Relaxed surfaces of SrPtO3 (Pbca)

Miller indices refer to the conventional cell with roughly a = 10.6 Å, b = 9.4 Å, c = 5.6 Å. A slab's termination, or an adsorbate's site, needn't be the most stable one. Unless it was free, the lattice is the bulk crystal's, which may come from another functional.

A (021) slab with Sr2O14 beyond the crystal's formula (O80Pt22Sr24), relaxed in r2SCAN:
126
Lattice="10.6336 0 0 0 14.5992 0 0 0 26.5412" pbc="T T F"
O 2.49 1.893 8.011
O 10.37 9.229 7.991
O 5.542 1.919 8.074
O 7.291 6.441 8.231
O 2.732 8.639 8.187
O 8.184 14.046 8.174
O 0.221 14.061 8.24
O 5.992 6.546 8.377
Pt 9.485 0.709 8.56
O 0.054 2.376 8.826
Sr 9.64 11.924 8.847
O 8.147 2.254 8.904
Pt 3.976 2.045 8.996
O 3.978 4.105 8.985
Pt 1.209 9.096 9.033
O 5.066 10.033 9.018
O 8.016 10.073 8.957
O 1.484 11.163 8.971
Sr 6.595 4.152 9.108
O 4.012 0.084 9.365
O 0.807 7.228 9.378
Sr 3.911 12.188 9.359
Sr 1.314 4.817 9.45
Sr 8.944 7.785 9.753
Sr 6.521 0.342 9.86
O 9.37 5.014 9.907
O 6.455 12.42 9.876
Sr 4.333 7.832 9.986
Sr 1.55 0.407 10.066
Pt 6.566 10.355 10.053
Pt 9.438 2.999 10.215
O 9.562 1.035 10.505
O 10.586 9.795 10.522
O 2.808 2.512 10.627
O 5.273 2.517 10.607
O 6.639 8.469 10.56
O 2.375 9.512 10.7
Pt 4.044 4.055 10.988
Pt 1.288 11.195 10.97
O 0.055 12.775 11.214
O 5.351 5.549 11.31
O 2.783 5.594 11.343
O 2.592 12.71 11.365
O 0.096 3.713 11.621
O 5.269 10.933 11.585
O 7.756 10.954 11.599
O 8.155 3.642 11.668
Pt 9.399 5.205 11.933
Pt 6.506 12.462 11.889
O 8.14 6.75 12.286
O 5.24 14.011 12.288
O 7.8 13.992 12.26
O 0.06 6.712 12.384
O 1.295 0.781 12.58
O 4.103 8.156 12.616
Pt 4.095 6.148 12.799
Pt 1.257 13.362 12.762
Sr 9.215 1.412 13.01
Sr 3.95 1.514 13.006
O 4.073 4.118 13.025
Sr 1.394 8.748 13.023
Sr 6.729 8.821 12.972
O 1.19 11.339 12.999
O 6.561 1.953 13.517
Sr 6.683 4.557 13.535
Sr 1.418 4.659 13.531
O 9.444 9.331 13.542
Sr 9.239 11.923 13.518
Sr 3.905 11.849 13.569
Pt 6.538 14.522 13.743
Pt 9.377 7.308 13.78
O 6.53 12.515 13.925
O 9.339 5.291 13.962
O 10.574 13.958 14.157
O 2.834 6.679 14.281
O 5.393 6.66 14.253
O 2.494 13.921 14.256
Pt 1.235 0.867 14.608
Pt 4.127 8.208 14.652
O 2.478 2.429 14.873
O 10.538 2.358 14.92
O 2.878 9.716 14.942
O 5.365 9.737 14.956
O 5.283 0.522 15.232
O 7.85 0.477 15.199
O 8.041 7.961 15.176
O 10.579 7.895 15.327
Pt 6.589 2.017 15.553
Pt 9.346 9.476 15.571
O 8.258 11.158 15.841
O 5.361 3.555 15.934
O 7.825 3.559 15.914
O 1.071 5.036 16.036
O 0.047 10.876 16.02
O 3.995 12.202 15.982
Pt 1.195 3.073 16.326
Sr 9.083 5.664 16.476
Pt 4.068 10.316 16.489
O 1.264 1.058 16.634
Sr 6.3 12.839 16.555
Sr 4.112 5.73 16.681
O 4.179 8.251 16.666
Sr 1.69 12.885 16.788
Sr 9.32 1.254 17.091
O 6.622 5.988 17.176
Sr 6.722 8.483 17.183
O 9.826 13.442 17.164
Sr 4.038 1.919 17.434
Pt 6.657 4.026 17.545
O 5.568 10.637 17.523
Pt 9.424 11.575 17.508
O 6.656 1.967 17.556
O 2.487 3.818 17.637
O 9.15 9.507 17.57
O 2.618 10.597 17.584
O 10.58 3.696 17.715
Sr 0.993 8.746 17.694
Pt 1.149 5.363 17.982
O 4.642 14.125 18.164
O 10.413 6.609 18.301
O 3.342 14.23 18.31
O 2.45 6.625 18.367
O 7.901 12.032 18.354
O 5.091 4.152 18.467
O 8.144 4.178 18.53
O 0.264 11.442 18.55

A (021) slab with Sr2O14 beyond the crystal's formula (O80Pt22Sr24, net moment 11.7 μB), relaxed in r2SCAN:
126
Lattice="10.6336 0 0 0 14.5992 0 0 0 26.5412" pbc="T T F"
O 2.531 1.896 7.983
O 10.376 9.213 7.994
O 5.573 1.932 8.102
O 7.246 6.496 8.129
O 2.749 8.674 8.18
O 8.18 14.033 8.196
O 0.223 14.05 8.249
O 6.009 6.687 8.254
Pt 9.489 0.685 8.575
O 0.06 2.353 8.824
O 8.148 2.217 8.931
O 5.087 10.025 8.936
O 8.001 10.01 8.909
Sr 9.593 11.883 8.904
Pt 3.99 2.055 9.014
O 4.017 4.12 8.991
Pt 1.223 9.095 9.027
O 1.471 11.159 8.969
Sr 6.635 4.096 9.248
O 4.016 0.09 9.391
O 0.819 7.232 9.376
Sr 3.919 12.167 9.368
Sr 1.31 4.797 9.478
Sr 6.507 0.323 9.885
O 9.337 5.005 9.89
Sr 9.006 7.833 9.869
O 6.472 12.368 9.864
Sr 1.563 0.418 10.079
Sr 4.272 7.906 10.086
Pt 6.555 10.318 10.05
Pt 9.449 2.985 10.223
O 9.594 1.028 10.524
O 10.587 9.789 10.513
O 2.779 2.545 10.624
O 5.261 2.506 10.646
O 6.625 8.451 10.561
O 2.377 9.509 10.705
Pt 4.041 4.073 10.997
Pt 1.289 11.191 10.974
O 0.052 12.766 11.223
O 2.798 5.63 11.337
O 5.362 5.561 11.313
O 2.588 12.705 11.36
O 0.101 3.737 11.614
O 5.24 10.902 11.564
O 7.786 10.929 11.577
O 8.147 3.636 11.67
Pt 9.385 5.21 11.924
Pt 6.503 12.429 11.875
O 8.123 6.76 12.284
O 5.237 13.991 12.27
O 7.799 13.965 12.254
O 0.042 6.732 12.359
O 1.294 0.774 12.59
O 4.118 8.182 12.636
Pt 4.104 6.169 12.812
Pt 1.262 13.356 12.768
Sr 9.211 1.396 13.02
Sr 3.955 1.516 12.985
O 4.062 4.14 13.034
Sr 6.729 8.838 12.999
O 1.199 11.332 13.006
Sr 1.39 8.758 13.071
O 6.572 1.931 13.508
Sr 1.423 4.676 13.521
O 9.435 9.338 13.535
Sr 3.905 11.833 13.542
Sr 9.243 11.912 13.471
Sr 6.679 4.555 13.556
Pt 6.53 14.501 13.729
Pt 9.372 7.314 13.773
O 6.516 12.488 13.905
O 9.34 5.297 13.951
O 10.592 13.938 14.183
O 2.835 6.706 14.288
O 5.396 6.68 14.271
O 2.51 13.911 14.257
Pt 1.249 0.861 14.617
Pt 4.13 8.242 14.666
O 10.532 2.334 14.928
O 2.487 2.436 14.872
O 2.848 9.741 14.964
O 5.394 9.769 14.977
O 7.836 0.442 15.205
O 5.271 0.51 15.229
O 8.045 7.966 15.181
O 10.581 7.905 15.318
Pt 6.593 1.998 15.544
Pt 9.345 9.479 15.568
O 8.256 11.162 15.836
O 7.855 3.526 15.918
O 5.372 3.565 15.895
O 1.04 5.044 16.017
O 0.046 10.882 16.028
O 4.009 12.22 15.98
Pt 1.185 3.086 16.318
Sr 9.07 5.654 16.462
Pt 4.079 10.353 16.491
Sr 6.361 12.764 16.455
O 1.297 1.066 16.651
Sr 4.127 5.748 16.656
O 4.161 8.303 16.677
Sr 1.628 12.838 16.673
Sr 9.324 1.274 17.063
O 6.618 5.982 17.15
Sr 6.714 8.503 17.173
O 9.814 13.438 17.166
Sr 3.998 1.975 17.293
Pt 6.644 4.016 17.527
Pt 9.41 11.575 17.514
O 6.616 1.952 17.55
O 2.486 3.854 17.61
Sr 1.04 8.787 17.637
O 9.163 9.511 17.572
O 5.547 10.645 17.605
O 2.633 10.66 17.633
O 10.573 3.718 17.717
Pt 1.145 5.386 17.966
O 2.454 6.637 18.345
O 10.411 6.62 18.292
O 4.624 13.984 18.288
O 5.061 4.139 18.439
O 7.884 11.997 18.362
O 3.388 14.175 18.412
O 0.258 11.458 18.547
O 8.103 4.175 18.559

A (021) slab with O6 beyond the crystal's formula (O78Pt24Sr24), relaxed in r2SCAN:
126
Lattice="10.6336 0 0 0 14.5992 0 0 0 29.2403" pbc="T T F"
O 6.615 2.622 7.884
O 1.289 3.072 8.548
O 4.019 10.446 8.552
Pt 6.597 2.123 9.565
O 0.062 7.987 9.612
O 8.031 8.027 9.605
O 5.376 0.705 9.722
O 7.885 0.749 9.701
Pt 9.378 9.322 9.859
O 5.241 3.623 10.11
O 7.892 3.649 10.134
O 0.072 10.921 10.175
O 8.078 10.935 10.195
Pt 1.295 3.129 10.287
O 1.276 5.215 10.286
Pt 4.029 10.495 10.294
O 4.028 12.575 10.328
Sr 9.305 6.008 10.373
Sr 6.704 13.265 10.514
O 1.325 1.247 10.727
O 4.019 8.588 10.7
Sr 3.952 5.886 10.791
Sr 1.365 13.223 10.823
O 6.501 6.252 11.259
O 9.425 13.583 11.292
Sr 3.942 1.643 11.439
Sr 1.471 8.916 11.381
Sr 6.565 8.88 11.368
Sr 9.294 1.638 11.453
Pt 6.552 4.216 11.488
Pt 9.405 11.56 11.543
O 6.589 2.251 11.72
O 9.392 9.593 11.808
O 0.078 3.609 11.866
O 2.485 3.658 11.879
O 2.853 10.975 11.919
O 5.264 10.955 11.87
Pt 1.232 5.194 12.272
Pt 4.091 12.524 12.316
O 2.494 6.737 12.63
O 10.564 6.696 12.622
O 5.381 14.036 12.668
O 2.819 14.054 12.696
O 5.222 4.836 12.947
O 7.798 4.84 12.982
O 0.103 12.203 12.981
O 8.152 12.188 13.03
Pt 6.511 6.36 13.274
Pt 9.434 13.707 13.318
O 5.229 7.922 13.638
O 7.79 7.918 13.621
O 8.145 0.648 13.687
O 0.08 0.666 13.685
O 4.102 2.057 13.934
O 1.204 9.328 13.892
Pt 1.206 7.312 14.096
Pt 4.115 0.04 14.154
Sr 6.711 2.687 14.296
O 1.228 5.29 14.335
Sr 9.204 9.974 14.336
Sr 1.397 2.746 14.411
Sr 3.928 10.036 14.36
O 4.108 12.612 14.38
Sr 9.237 5.781 14.829
O 9.406 3.238 14.905
Sr 3.923 5.841 14.944
O 6.526 10.516 14.86
Sr 6.705 13.091 14.88
Sr 1.43 13.153 14.904
Pt 9.428 1.216 15.144
Pt 6.519 8.488 15.087
O 6.532 6.471 15.306
O 9.43 13.799 15.348
O 2.844 0.61 15.619
O 5.405 0.606 15.602
O 2.488 7.88 15.553
O 10.554 7.862 15.556
Pt 1.2 9.42 15.923
Pt 4.122 2.168 15.966
O 2.481 10.94 16.21
O 2.835 3.688 16.258
O 5.412 3.692 16.293
O 10.53 10.924 16.259
O 7.814 9.073 16.544
O 0.07 1.832 16.619
O 8.139 1.791 16.611
O 5.253 9.091 16.572
Pt 6.543 10.603 16.925
Pt 9.402 3.334 16.968
O 7.78 12.152 17.321
O 8.149 4.87 17.361
O 10.556 4.918 17.375
O 5.37 12.172 17.37
O 1.241 13.534 17.433
O 4.044 6.276 17.52
Pt 1.229 11.567 17.698
Pt 4.082 4.312 17.752
Sr 1.339 6.89 17.787
Sr 6.691 6.885 17.802
O 1.209 9.544 17.948
Sr 4.068 14.247 17.872
Sr 9.163 14.211 17.859
O 4.133 2.276 17.981
Sr 6.682 2.642 18.449
Sr 9.269 9.904 18.417
O 9.309 7.281 18.513
O 6.615 14.539 18.54
Sr 3.929 9.862 18.727
Sr 1.328 2.52 18.867
O 6.605 10.552 18.912
Pt 6.605 12.632 18.946
O 9.357 3.313 18.955
Pt 9.338 5.399 18.953
O 2.556 12.192 19.046
O 2.741 4.879 19.106
O 5.392 4.905 19.13
O 10.562 12.206 19.065
Pt 1.255 13.806 19.381
O 2.749 7.779 19.539
O 5.258 7.823 19.518
O 2.602 0.501 19.636
O 10.572 0.541 19.628
Pt 4.036 6.405 19.676
O 9.345 5.456 20.692
O 6.615 12.681 20.688
O 4.018 5.906 21.356

A (021) slab with O6 beyond the crystal's formula (O78Pt24Sr24, net moment 6.9 μB), relaxed in r2SCAN:
126
Lattice="10.6336 0 0 0 14.5992 0 0 0 29.2403" pbc="T T F"
O 6.597 2.422 7.863
O 4.008 10.38 8.548
O 1.301 3.014 8.555
Pt 6.591 2.126 9.626
O 0.068 8.002 9.604
O 8.011 8.046 9.581
O 5.304 0.732 9.709
O 7.917 0.772 9.721
Pt 9.37 9.289 9.862
O 5.256 3.662 10.1
O 7.877 3.696 10.109
O 0.05 10.878 10.156
O 8.08 10.887 10.203
Pt 1.285 3.155 10.296
O 1.275 5.236 10.287
Pt 4.021 10.497 10.292
O 4.026 12.569 10.318
Sr 9.286 5.946 10.452
Sr 6.669 13.356 10.486
O 1.302 1.246 10.738
O 4.01 8.565 10.703
Sr 3.95 5.929 10.792
Sr 1.363 13.296 10.814
O 6.513 6.275 11.265
O 9.415 13.554 11.28
Sr 3.909 1.659 11.428
Sr 1.503 8.916 11.402
Sr 6.516 8.884 11.383
Sr 9.326 1.639 11.453
Pt 6.553 4.232 11.491
Pt 9.409 11.536 11.538
O 6.588 2.249 11.738
O 9.415 9.572 11.812
O 0.049 3.648 11.874
O 2.465 3.665 11.911
O 5.254 10.946 11.881
O 2.846 10.971 11.921
Pt 1.227 5.214 12.281
Pt 4.087 12.519 12.31
O 10.561 6.722 12.625
O 2.496 6.752 12.648
O 5.384 14.027 12.665
O 2.821 14.057 12.688
O 5.234 4.846 12.956
O 7.808 4.854 12.979
O 0.111 12.196 12.961
O 8.167 12.163 13.032
Pt 6.52 6.37 13.281
Pt 9.436 13.692 13.305
O 5.232 7.925 13.646
O 7.793 7.929 13.632
O 8.149 0.632 13.68
O 0.082 0.654 13.67
O 4.098 2.054 13.929
O 1.196 9.342 13.906
Pt 4.115 0.038 14.144
Pt 1.2 7.327 14.108
Sr 6.707 2.668 14.279
O 1.218 5.305 14.342
Sr 1.395 2.751 14.372
Sr 3.93 10.044 14.367
Sr 9.198 9.977 14.353
O 4.104 12.61 14.373
O 9.416 3.223 14.899
Sr 9.238 5.777 14.869
O 6.53 10.517 14.868
Sr 6.704 13.083 14.873
Sr 1.435 13.15 14.887
Sr 3.926 5.86 14.962
Pt 9.433 1.201 15.132
Pt 6.518 8.49 15.097
O 6.535 6.474 15.312
O 9.438 13.785 15.335
O 2.841 0.599 15.609
O 5.402 0.603 15.594
O 2.484 7.896 15.56
O 10.552 7.874 15.57
Pt 1.197 9.435 15.935
Pt 4.113 2.158 15.959
O 2.467 10.964 16.208
O 2.826 3.674 16.261
O 5.399 3.682 16.284
O 10.523 10.931 16.279
O 0.072 1.805 16.615
O 8.138 1.776 16.592
O 5.25 9.1 16.575
O 7.813 9.07 16.552
Pt 6.547 10.608 16.931
Pt 9.407 3.314 16.959
O 8.169 4.863 17.329
O 7.787 12.156 17.32
O 10.584 4.88 17.366
O 5.38 12.181 17.359
O 1.219 13.555 17.428
O 4.045 6.279 17.502
Pt 4.08 4.296 17.749
Pt 1.225 11.591 17.702
Sr 1.308 6.889 17.788
Sr 6.725 6.869 17.812
Sr 9.131 14.211 17.838
Sr 4.117 14.244 17.857
O 4.121 2.253 17.975
O 1.219 9.573 17.96
Sr 6.684 2.599 18.448
Sr 9.271 9.831 18.426
O 9.332 7.282 18.502
O 6.623 14.562 18.538
Sr 1.348 2.582 18.789
Sr 3.965 9.771 18.754
Pt 9.349 5.373 18.945
O 6.607 10.558 18.923
Pt 6.612 12.63 18.949
O 9.358 3.292 18.953
O 2.554 12.24 19.037
O 2.756 4.832 19.131
O 5.378 4.866 19.14
O 10.583 12.249 19.084
Pt 1.264 13.838 19.378
O 2.716 7.756 19.52
O 5.33 7.796 19.531
O 10.566 0.525 19.637
Pt 4.043 6.402 19.614
O 2.623 0.482 19.66
O 9.333 5.514 20.685
O 6.626 12.748 20.692
O 4.037 6.106 21.377

A (021) slab with O4 beyond the crystal's formula (O76Pt24Sr24, net moment 8 μB), relaxed in r2SCAN:
124
Lattice="10.6336 0 0 0 14.5992 0 0 0 26.5412" pbc="T T F"
O 3.997 1.804 7.187
O 1.32 9.103 7.187
O 5.243 6.757 8.244
O 0.074 14.056 8.244
O 7.928 6.778 8.266
O 8.022 14.078 8.266
Pt 9.381 0.745 8.505
Pt 6.57 8.045 8.505
O 0.068 2.339 8.82
O 8.087 2.361 8.826
O 5.249 9.638 8.82
O 7.863 9.661 8.826
Pt 4.026 1.935 8.93
O 4.023 4.01 8.94
Pt 1.291 9.235 8.93
O 1.294 11.309 8.94
Sr 6.678 4.712 9.133
Sr 9.272 12.012 9.133
O 4.019 0.008 9.356
O 1.298 7.308 9.356
Sr 1.366 4.665 9.456
Sr 3.951 11.965 9.456
O 9.436 5.013 9.925
O 6.515 12.312 9.925
Sr 6.537 0.341 10.038
Sr 9.414 7.641 10.038
Sr 1.498 0.361 10.053
Sr 3.819 7.66 10.053
Pt 9.404 2.994 10.186
Pt 6.547 10.293 10.186
O 9.378 1.031 10.457
O 5.277 2.418 10.497
O 6.572 8.33 10.457
O 0.04 9.717 10.497
O 2.863 2.416 10.566
O 2.454 9.715 10.566
Pt 4.093 3.976 10.936
Pt 1.224 11.275 10.936
O 2.813 5.502 11.321
O 5.38 5.498 11.274
O 2.504 12.802 11.321
O 10.57 12.798 11.274
O 0.093 3.639 11.629
O 5.223 10.939 11.629
O 8.144 3.642 11.661
O 7.806 10.941 11.661
Pt 9.433 5.157 11.951
Pt 6.517 12.456 11.951
O 0.09 6.71 12.32
O 8.162 6.716 12.302
O 5.227 14.01 12.32
O 7.788 14.016 12.302
O 1.215 0.809 12.561
O 4.102 8.108 12.561
Pt 4.118 6.094 12.771
Pt 1.199 13.394 12.771
Sr 3.926 1.515 13.024
Sr 9.207 1.456 13
O 4.116 4.069 12.997
Sr 1.391 8.814 13.024
Sr 6.743 8.756 13
O 1.201 11.368 12.997
O 6.517 2.003 13.544
Sr 1.426 4.615 13.541
Sr 6.708 4.556 13.517
O 9.433 9.302 13.544
Sr 3.89 11.915 13.541
Sr 9.243 11.856 13.517
Pt 9.435 7.277 13.77
Pt 6.516 14.576 13.77
O 9.419 5.262 13.98
O 6.531 12.562 13.98
O 2.845 6.655 14.24
O 5.407 6.66 14.221
O 2.472 13.954 14.24
O 10.543 13.96 14.221
Pt 1.2 0.914 14.591
Pt 4.116 8.214 14.591
O 2.489 2.429 14.88
O 10.54 2.432 14.912
O 2.828 9.729 14.88
O 5.41 9.732 14.912
O 7.821 0.569 15.22
O 8.13 7.868 15.22
O 5.253 0.573 15.267
O 0.063 7.873 15.267
Pt 6.541 2.095 15.605
Pt 9.41 9.395 15.605
O 5.356 3.654 16.044
O 7.771 3.656 15.975
O 8.179 10.955 15.975
O 10.594 10.953 16.044
O 1.255 5.041 16.084
O 4.062 12.34 16.084
Pt 1.23 3.077 16.355
Pt 4.087 10.377 16.355
Sr 4.097 5.73 16.503
Sr 9.135 5.711 16.488
Sr 1.22 13.03 16.503
Sr 6.815 13.01 16.488
O 1.198 1.058 16.616
O 4.119 8.358 16.616
Sr 9.267 1.406 17.085
Sr 6.683 8.706 17.085
O 6.615 6.063 17.185
O 9.336 13.363 17.185
Sr 3.956 1.359 17.409
Sr 1.361 8.659 17.409
O 6.61 2.061 17.601
Pt 6.607 4.136 17.611
O 9.34 9.361 17.601
Pt 9.343 11.436 17.611
O 2.546 3.71 17.715
O 10.566 3.733 17.722
O 2.77 11.01 17.715
O 5.385 11.032 17.722
Pt 1.253 5.326 18.036
Pt 4.064 12.625 18.036
O 2.612 6.593 18.275
O 10.559 6.614 18.297
O 2.705 13.892 18.275
O 5.391 13.914 18.297
O 6.636 4.267 19.354
O 9.314 11.567 19.354

A (021) slab with O6 beyond the crystal's formula (O78Pt24Sr24), relaxed in r2SCAN:
126
Lattice="10.6336 0 0 0 14.5992 0 0 0 26.5412" pbc="T T F"
O 3.959 6.295 7.12
O 10.412 13.47 8.03
O 2.851 13.458 8.13
O 0.122 3.658 8.223
O 7.965 11.014 8.225
O 8.081 3.637 8.264
O 5.327 10.967 8.292
Pt 9.417 4.935 8.512
Pt 6.635 12.286 8.551
O 0.088 6.55 8.803
O 8.109 6.551 8.812
Sr 9.391 1.481 8.91
Pt 4.024 6.241 8.853
O 3.998 8.326 8.938
O 5.334 13.868 8.879
O 7.885 13.944 8.855
O 1.306 1.027 9
Pt 1.282 13.572 9.028
Sr 6.716 8.978 9.114
O 4.044 4.383 9.284
Sr 3.882 1.224 9.351
Sr 1.352 9.02 9.432
O 1.303 11.586 9.38
O 9.436 9.241 9.886
O 6.471 1.955 9.952
Sr 6.568 4.542 9.992
Sr 3.801 11.903 9.972
Sr 9.46 11.926 9.958
Sr 1.502 4.574 10.054
Pt 9.424 7.216 10.152
Pt 6.6 14.55 10.233
O 5.3 6.705 10.379
O 9.412 5.26 10.453
O 2.888 6.667 10.499
O 6.668 12.584 10.495
O 0.023 14.049 10.616
O 2.496 14.055 10.679
Pt 4.099 8.23 10.914
Pt 1.23 0.995 11.013
O 10.59 2.519 11.319
O 2.816 9.734 11.325
O 5.383 9.736 11.267
O 2.534 2.507 11.356
O 0.104 7.877 11.594
O 8.15 7.86 11.613
O 5.264 0.566 11.676
O 7.816 0.636 11.71
Pt 9.429 9.381 11.911
Pt 6.509 2.129 11.971
O 5.217 3.693 12.329
O 7.768 3.707 12.302
O 0.082 10.926 12.294
O 8.143 10.916 12.266
O 4.101 12.333 12.542
O 1.234 5.125 12.594
Pt 1.22 3.111 12.809
Pt 4.125 10.333 12.768
O 1.207 1.085 13.048
Sr 9.222 5.715 12.998
O 4.13 8.297 12.98
Sr 6.747 13.005 13.019
Sr 1.379 13.063 12.991
Sr 3.914 5.778 13.084
Sr 3.886 1.595 13.522
Sr 6.72 8.821 13.457
Sr 1.412 8.885 13.543
O 9.426 13.514 13.493
Sr 9.255 1.536 13.551
O 6.504 6.302 13.561
Pt 9.413 11.488 13.732
Pt 6.508 4.266 13.773
O 9.4 9.474 13.948
O 6.533 2.266 13.999
O 10.552 3.673 14.247
O 2.866 10.892 14.239
O 5.416 10.906 14.213
O 2.491 3.683 14.275
Pt 1.204 5.218 14.631
Pt 4.124 12.47 14.57
O 2.818 13.963 14.832
O 2.483 6.739 14.928
O 10.53 6.722 14.947
O 5.37 14.033 14.865
O 7.817 4.865 15.216
O 0.044 12.08 15.222
O 8.099 12.092 15.186
O 5.251 4.863 15.274
Pt 9.404 13.604 15.528
Pt 6.534 6.369 15.627
O 8.137 0.544 15.863
O 10.61 0.551 15.925
O 3.966 2.016 16.047
O 7.746 7.932 16.042
O 1.221 9.34 16.088
O 5.334 7.895 16.162
Pt 4.034 0.049 16.308
Pt 1.21 7.383 16.389
Sr 9.132 10.025 16.487
Sr 4.066 10.057 16.549
Sr 1.174 2.674 16.584
Sr 6.832 2.696 16.569
O 4.163 12.644 16.589
O 1.197 5.359 16.655
Sr 9.282 5.579 17.109
O 9.33 3.013 17.161
Sr 6.752 13.375 17.19
O 6.589 10.216 17.257
Sr 3.917 5.621 17.428
Pt 9.351 1.027 17.514
O 9.327 13.573 17.541
O 6.635 6.273 17.603
Sr 1.243 13.118 17.632
O 2.749 0.655 17.686
O 5.299 0.731 17.663
O 2.525 8.048 17.729
O 10.546 8.049 17.738
Pt 6.609 8.358 17.688
Pt 3.999 2.313 17.99
Pt 1.217 9.664 18.029
O 5.307 3.633 18.249
O 2.668 3.585 18.317
O 10.511 10.941 18.318
O 2.552 10.962 18.277
O 7.783 1.141 18.412
O 0.222 1.129 18.511
O 6.674 8.304 19.421

A (021) slab with O6 beyond the crystal's formula (O78Pt24Sr24, net moment 7.4 μB), relaxed in r2SCAN:
126
Lattice="10.6336 0 0 0 14.5992 0 0 0 26.5412" pbc="T T F"
O 3.824 6.088 7.172
O 7.745 4.141 7.736
O 10.43 13.481 8.049
O 2.859 13.435 8.073
O 7.913 11.036 8.188
O 5.26 10.962 8.324
O 10.37 3.537 8.408
Pt 9.142 4.963 8.507
Pt 6.583 12.265 8.557
O 10.574 6.435 8.733
O 5.332 13.9 8.799
Pt 3.921 6.189 8.915
O 7.982 6.638 8.897
O 3.967 8.266 8.949
O 7.878 13.857 8.908
O 1.355 1.036 9.015
Sr 9.432 1.234 9.046
Pt 1.332 13.575 9.024
Sr 6.629 8.932 9.168
O 3.922 4.261 9.316
Sr 3.911 1.446 9.383
O 1.31 11.592 9.372
Sr 1.369 9.056 9.451
O 6.581 1.98 9.899
O 9.424 9.257 9.868
Sr 9.484 11.919 9.922
Sr 1.387 4.535 10.031
Sr 6.387 4.565 9.992
Sr 3.796 11.936 10.032
Pt 9.402 7.23 10.151
Pt 6.554 14.555 10.209
O 9.411 5.271 10.459
O 5.187 6.628 10.503
O 2.772 6.673 10.538
O 6.466 12.599 10.501
O 0.032 14.056 10.611
O 2.527 14.046 10.672
Pt 4.037 8.209 10.943
Pt 1.264 0.981 11.029
O 5.371 9.687 11.3
O 2.807 9.772 11.328
O 2.54 2.506 11.389
O 10.598 2.483 11.351
O 5.21 0.653 11.595
O 0.117 7.896 11.562
O 8.169 7.892 11.628
O 7.776 0.604 11.711
Pt 6.523 2.149 11.935
Pt 9.446 9.407 11.893
O 8.148 10.936 12.239
O 5.247 3.728 12.281
O 7.8 3.69 12.311
O 0.089 10.965 12.263
O 1.207 5.093 12.613
O 4.139 12.339 12.584
Pt 1.217 3.085 12.839
Pt 4.114 10.327 12.785
Sr 9.216 5.719 12.995
Sr 3.897 5.77 13.031
O 4.064 8.301 13.003
Sr 6.743 12.997 13.017
Sr 1.387 13.068 13.009
O 1.226 1.058 13.065
Sr 9.246 1.532 13.533
Sr 3.89 1.602 13.524
O 6.57 6.298 13.538
Sr 6.736 8.829 13.51
Sr 1.418 8.88 13.546
O 9.408 13.541 13.476
Pt 9.417 11.514 13.703
Pt 6.52 4.272 13.756
O 9.427 9.506 13.929
O 6.494 2.261 13.957
O 2.834 10.909 14.23
O 10.545 3.634 14.278
O 2.486 3.663 14.302
O 5.387 10.871 14.26
Pt 1.188 5.192 14.648
Pt 4.111 12.45 14.606
O 2.858 13.995 14.83
O 2.465 6.708 14.913
O 5.423 13.946 14.946
O 10.517 6.703 14.979
O 7.827 4.827 15.213
O 5.263 4.912 15.241
O 0.035 12.116 15.19
O 8.094 12.093 15.152
Pt 9.37 13.618 15.512
Pt 6.596 6.391 15.598
O 10.602 0.543 15.93
O 8.107 0.553 15.869
O 4.167 2 16.04
O 7.862 7.926 16.003
O 5.447 7.971 16.038
O 1.222 9.328 16.082
Pt 4.079 0.044 16.332
Pt 1.232 7.369 16.39
Sr 6.838 2.664 16.509
Sr 4.246 10.034 16.55
Sr 9.247 10.065 16.511
Sr 1.149 2.681 16.619
O 4.052 12.619 16.642
O 1.21 5.343 16.673
Sr 9.265 5.543 17.091
O 9.324 3.007 17.17
O 6.712 10.338 17.225
Sr 6.723 13.154 17.159
Sr 4.005 5.668 17.373
Pt 9.302 1.024 17.517
Sr 1.202 13.365 17.495
O 9.279 13.563 17.526
O 2.755 0.742 17.633
O 6.667 6.334 17.592
O 2.651 7.961 17.644
Pt 6.712 8.41 17.627
O 5.301 0.699 17.743
O 0.059 8.164 17.808
Pt 4.05 2.334 17.984
Pt 1.491 9.636 18.034
O 0.263 11.062 18.133
O 5.373 3.637 18.217
O 2.72 3.564 18.354
O 0.203 1.118 18.493
O 7.775 1.164 18.468
O 2.888 10.458 18.806
O 6.809 8.511 19.369
